Relaxed surfaces of Y3GeN2 (P63/mmc)

Miller indices refer to the conventional cell with roughly a = 3.5 Å, c = 20.0 Å. A slab's termination, or an adsorbate's site, needn't be the most stable one. Unless it was free, the lattice is the bulk crystal's, which may come from another functional.

A (20-21) slab (14 Ge, 28 N and 42 Y atoms), relaxed in r2SCAN with the first 48 atoms held:
84
Lattice="3.5006 0 0 1.7503 40.0101 0 0 0 29.9915" pbc="T T F"
Y 3.501 36.908 12.104
N 3.501 11.083 12.168
Ge 1.75 24.633 12.184
N 1.75 1.062 12.42
Y 1.75 29.606 12.562
N 3.501 18.139 12.704
Ge 1.75 34.578 12.94
N 1.75 8.118 12.956
Y 3.501 22.303 13.021
Y 1.75 12.281 13.273
Y 1.75 39.551 13.318
Y 3.501 26.81 13.363
Y 1.75 16.788 13.615
Ge 3.501 4.513 13.696
N 3.501 30.973 13.68
N 1.75 20.952 13.932
Y 3.501 9.486 14.074
N 3.501 38.03 14.216
Y 1.75 2.183 14.532
Ge 3.501 14.458 14.452
N 1.75 28.008 14.468
Y 3.501 19.431 14.829
Y 1.75 32.172 14.784
Y 1.75 6.69 14.875
Y 1.75 36.678 15.127
N 1.75 10.854 15.191
Ge 3.501 24.403 15.207
N 3.501 0.832 15.443
Y 3.501 29.376 15.585
N 1.75 17.91 15.727
N 3.501 7.888 15.979
Y 1.75 22.073 16.044
Ge 3.501 34.348 15.963
Y 3.501 12.052 16.296
Y 3.501 39.321 16.341
Y 1.75 26.58 16.386
Y 3.501 16.558 16.638
Ge 1.75 4.283 16.719
N 1.75 30.744 16.703
N 3.501 20.722 16.955
Y 1.75 9.256 17.097
N 1.75 37.8 17.239
Ge 1.75 14.229 17.475
N 3.501 27.778 17.491
Y 3.501 1.953 17.555
Y 3.501 31.942 17.807
Y 3.501 6.46 17.898
Y 1.75 19.201 17.852
Ge 3.501 4.928 8.345
Y 1.75 2.503 8.522
Y 1.75 7.306 8.886
N 3.501 1.287 9.479
N 3.501 8.363 10.005
Y 1.75 22.376 10.066
Ge 3.501 24.758 10.083
Ge 1.75 4.775 10.401
Y 1.75 27.101 10.399
Y 3.501 39.793 10.44
N 3.501 21.133 10.992
Y 1.75 9.729 11.173
N 1.75 38.355 11.301
Y 3.501 2.51 11.518
N 3.501 28.23 11.502
Y 3.501 6.85 11.843
Y 1.75 19.601 11.907
Y 3.501 36.354 18.14
N 3.501 10.628 18.242
N 1.75 0.52 18.353
Y 1.75 29.105 18.504
N 3.501 17.61 18.711
N 1.75 7.77 18.932
Ge 1.75 34.065 19.24
Y 1.75 39.082 19.218
Y 1.75 11.919 19.304
Y 1.75 16.277 19.644
N 3.501 30.472 19.658
Y 3.501 9.054 19.97
N 3.501 37.57 20.176
Ge 3.501 14.033 20.637
Y 1.75 31.536 20.779
Y 1.75 36.355 21.133
N 1.75 10.491 21.211
Ge 3.501 33.921 21.323
Y 3.501 11.496 22.215

A (10-11) slab (8 Ge, 16 N and 24 Y atoms), relaxed in r2SCAN with the first 27 atoms held:
48
Lattice="3.5006 0 0 1.7503 20.1766 0 0 0 30.4462" pbc="T T F"
Y 3.501 6.557 11.986
N 1.75 0.673 12.114
Ge 1.75 14.335 12.146
N 3.501 10.685 12.613
Y 1.75 19.266 12.895
N 1.75 7.669 13.177
Ge 3.501 4.019 13.644
N 3.501 17.682 13.677
Y 1.75 11.797 13.804
Y 1.75 1.633 14.304
Y 3.501 8.95 14.394
Y 1.75 16.266 14.484
Y 1.75 6.102 14.983
N 3.501 0.217 15.111
Ge 3.501 13.88 15.143
N 1.75 10.23 15.611
Y 3.501 18.81 15.892
N 3.501 7.214 16.174
Ge 1.75 3.564 16.642
N 1.75 17.226 16.674
Y 3.501 11.342 16.802
Y 3.501 1.178 17.301
Y 1.75 8.494 17.391
Y 3.501 15.81 17.481
Y 3.501 5.646 17.98
Ge 1.75 13.424 18.14
N 3.501 19.939 18.108
Y 1.75 2.445 8.346
Ge 3.501 4.867 8.35
Y 1.75 7.191 9.066
N 3.501 1.149 9.198
Y 3.501 19.757 10.036
N 3.501 8.171 10.252
Ge 1.75 4.56 10.411
N 1.75 18.244 10.778
Y 3.501 2.197 11.329
Y 1.75 9.491 11.497
Y 3.501 16.766 11.455
N 3.501 9.781 18.641
Y 1.75 18.369 18.816
N 1.75 6.878 19.108
N 3.501 16.688 19.613
Y 1.75 10.997 19.801
Y 3.501 8.084 20.243
Y 1.75 15.31 20.46
Ge 3.501 12.992 21.359
N 1.75 9.421 21.586
Y 3.501 10.345 22.666

A (21-30) slab (20 Ge, 40 N and 60 Y atoms), relaxed in r2SCAN with the first 48 atoms held:
120
Lattice="9.2618 0 0 0 19.9476 0 0 0 27.9044" pbc="T T F"
N 3.308 1.449 11.851
N 3.308 8.525 11.851
Y 3.308 12.701 11.851
Y 3.308 17.221 11.851
Y 5.292 0 12.233
Ge 5.292 4.987 12.233
Y 5.292 9.974 12.233
Ge 5.292 14.961 12.233
Y 7.277 2.727 12.615
Y 7.277 7.247 12.615
N 7.277 11.422 12.615
N 7.277 18.499 12.615
N 0 1.449 12.997
N 0 8.525 12.997
Y 0 12.701 12.997
Y 0 17.221 12.997
Y 1.985 0 13.379
Ge 1.985 4.987 13.379
Y 1.985 9.974 13.379
Ge 1.985 14.961 13.379
Y 3.969 2.727 13.761
Y 3.969 7.247 13.761
N 3.969 11.422 13.761
N 3.969 18.499 13.761
N 5.954 1.449 14.143
N 5.954 8.525 14.143
Y 5.954 12.701 14.143
Y 5.954 17.221 14.143
Y 7.939 0 14.525
Ge 7.939 4.987 14.525
Y 7.939 9.974 14.525
Ge 7.939 14.961 14.525
Y 0.662 2.727 14.907
Y 0.662 7.247 14.907
N 0.662 11.422 14.907
N 0.662 18.499 14.907
N 2.646 1.449 15.289
N 2.646 8.525 15.289
Y 2.646 12.701 15.289
Y 2.646 17.221 15.289
Y 4.631 0 15.671
Ge 4.631 4.987 15.671
Y 4.631 9.974 15.671
Ge 4.631 14.961 15.671
Y 6.616 2.727 16.053
Y 6.616 7.247 16.053
N 6.616 11.422 16.053
N 6.616 18.499 16.053
Y 2.157 2.456 8.016
Y 2.157 7.518 8.016
Ge 0.529 4.987 8.334
N 3.934 1.294 8.668
N 3.934 8.68 8.668
Y 5.854 10.097 8.95
Y 5.854 19.825 8.95
Y 8.105 2.698 9.131
Y 8.105 7.276 9.131
Ge 2.899 4.987 9.267
N 7.786 11.42 9.438
N 7.786 18.501 9.438
Y 0.389 12.606 9.496
Y 0.389 17.316 9.496
N 0.813 1.556 9.606
N 0.813 8.418 9.606
Ge 6.367 4.987 9.76
Y 2.687 0.045 10.083
Y 2.687 9.929 10.083
Y 4.68 2.74 10.234
Y 4.68 7.234 10.234
N 4.673 11.314 10.428
N 4.673 18.607 10.428
N 6.653 1.386 10.561
N 6.653 8.588 10.561
Ge 8.445 14.961 10.575
Y 6.544 12.734 10.725
Y 6.544 17.188 10.725
Ge 1.728 14.961 10.753
Ge 8.666 4.987 10.856
Y 8.596 0.014 11.063
Y 8.596 9.96 11.063
Y 1.379 2.856 11.435
Y 1.379 7.118 11.435
N 1.276 11.402 11.38
N 1.276 18.519 11.38
N 8.647 1.428 16.524
N 8.647 8.545 16.524
Y 8.545 12.83 16.47
Y 8.545 17.091 16.47
Y 1.327 9.988 16.841
Y 1.327 19.934 16.841
Ge 1.257 14.961 17.049
Y 3.379 2.76 17.179
Ge 8.196 4.987 17.152
Y 3.379 7.214 17.179
Ge 1.478 4.987 17.329
N 3.27 11.36 17.344
N 3.27 18.562 17.344
N 5.251 1.341 17.477
N 5.251 8.633 17.477
Y 5.243 12.714 17.67
Y 5.243 17.207 17.67
Y 7.237 10.019 17.821
Y 7.237 19.903 17.821
Ge 3.556 14.961 18.144
N 9.111 11.529 18.298
N 9.111 18.392 18.298
Y 0.272 2.632 18.409
Y 0.272 7.342 18.409
N 2.138 1.446 18.466
N 2.138 8.527 18.466
Ge 7.024 14.961 18.637
Y 1.818 12.672 18.774
Y 1.818 17.249 18.774
Y 4.069 0.123 18.954
Y 4.069 9.851 18.954
N 5.99 11.268 19.237
N 5.99 18.653 19.237
Ge 0.132 14.961 19.571
Y 7.767 12.43 19.889
Y 7.767 17.491 19.889
